Relaxed crystal structures

ZrTiSe2S4 (Pm), relaxed in r2SCAN+rVV10:
{"group": "Pm", "cell": {"a": 5.173, "b": 3.561, "c": 9.063, "beta": 97.44}, "sites": [["Ti", "1a", 0.216, 0, 0.35], ["Zr", "1b", 0.7807, 0.5, 0.649], ["Se", "1a", 0.0617, 0, 0.8297], ["Se", "1a", 0.6132, 0, 0.8484], ["S", "1b", 0.9805, 0.5, 0.1886], ["S", "1b", 0.373, 0.5, 0.1856], ["S", "1a", 0.7336, 0, 0.4426], ["S", "1b", 0.2585, 0.5, 0.5441]]}

HfZrSe2S4 (Pm), relaxed in r2SCAN+rVV10:
{"group": "Pm", "cell": {"a": 5.204, "b": 3.654, "c": 9.166, "beta": 97.53}, "sites": [["Zr", "1a", 0.216, 0, 0.35], ["Hf", "1b", 0.7837, 0.5, 0.651], ["Se", "1a", 0.0568, 0, 0.8285], ["Se", "1a", 0.6081, 0, 0.8387], ["S", "1b", 0.9756, 0.5, 0.1792], ["S", "1b", 0.373, 0.5, 0.1767], ["S", "1a", 0.7382, 0, 0.4501], ["S", "1b", 0.2631, 0.5, 0.5536]]}

HfZrSeS5 (Pm), relaxed in r2SCAN+rVV10:
{"group": "Pm", "cell": {"a": 5.169, "b": 3.635, "c": 18.159, "beta": 97.47}, "sites": [["Zr", "1a", 0.216, 0, 0.1763], ["Hf", "1b", 0.7839, 0.5, 0.329], ["Se", "1a", 0.0593, 0, 0.4186], ["Se", "1a", 0.6081, 0, 0.4244], ["S", "1b", 0.9737, 0.5, 0.09], ["S", "1b", 0.3735, 0.5, 0.0885], ["S", "1a", 0.7383, 0, 0.2273], ["S", "1b", 0.2632, 0.5, 0.2796], ["Zr", "1a", 0.2159, 0, 0.6824], ["Hf", "1b", 0.7851, 0.5, 0.8348], ["S", "1a", 0.0273, 0, 0.9198], ["S", "1a", 0.6258, 0, 0.9213], ["S", "1b", 0.9745, 0.5, 0.596], ["S", "1b", 0.3745, 0.5, 0.5949], ["S", "1a", 0.7385, 0, 0.7325], ["S", "1b", 0.2634, 0.5, 0.7862]]}

HfZrSeS5 (Pm), relaxed in r2SCAN+rVV10:
{"group": "Pm", "cell": {"a": 5.165, "b": 7.268, "c": 9.101, "beta": 97.48}, "sites": [["Zr", "1a", 0.216, 0, 0.35], ["Zr", "1b", 0.217, 0.5, 0.349], ["Hf", "2c", 0.7851, 0.2521, 0.6541], ["Se", "1a", 0.0631, 0, 0.8295], ["Se", "1a", 0.6122, 0, 0.8463], ["S", "1b", 0.026, 0.5, 0.8261], ["S", "1b", 0.6234, 0.5, 0.826], ["S", "2c", 0.9744, 0.2501, 0.177], ["S", "2c", 0.3748, 0.2497, 0.1746], ["S", "1a", 0.7383, 0, 0.4516], ["S", "1b", 0.7397, 0.5, 0.4496], ["S", "2c", 0.264, 0.2511, 0.556]]}

HfZrSeS5 (Pm), relaxed in r2SCAN:
{"group": "Pm", "cell": {"a": 5.205, "b": 7.294, "c": 9.347, "beta": 97.46}, "sites": [["Zr", "1a", 0.216, 0, 0.354], ["Zr", "1b", 0.2166, 0.5, 0.3528], ["Hf", "2c", 0.7847, 0.252, 0.6499], ["Se", "1a", 0.057, 0, 0.8249], ["Se", "1a", 0.6088, 0, 0.8349], ["S", "1b", 0.0224, 0.5, 0.8178], ["S", "1b", 0.6231, 0.5, 0.8164], ["S", "2c", 0.9777, 0.2498, 0.1843], ["S", "2c", 0.3748, 0.2494, 0.1838], ["S", "1a", 0.7385, 0, 0.4532], ["S", "1b", 0.7393, 0.5, 0.451], ["S", "2c", 0.2631, 0.2511, 0.5542]]}
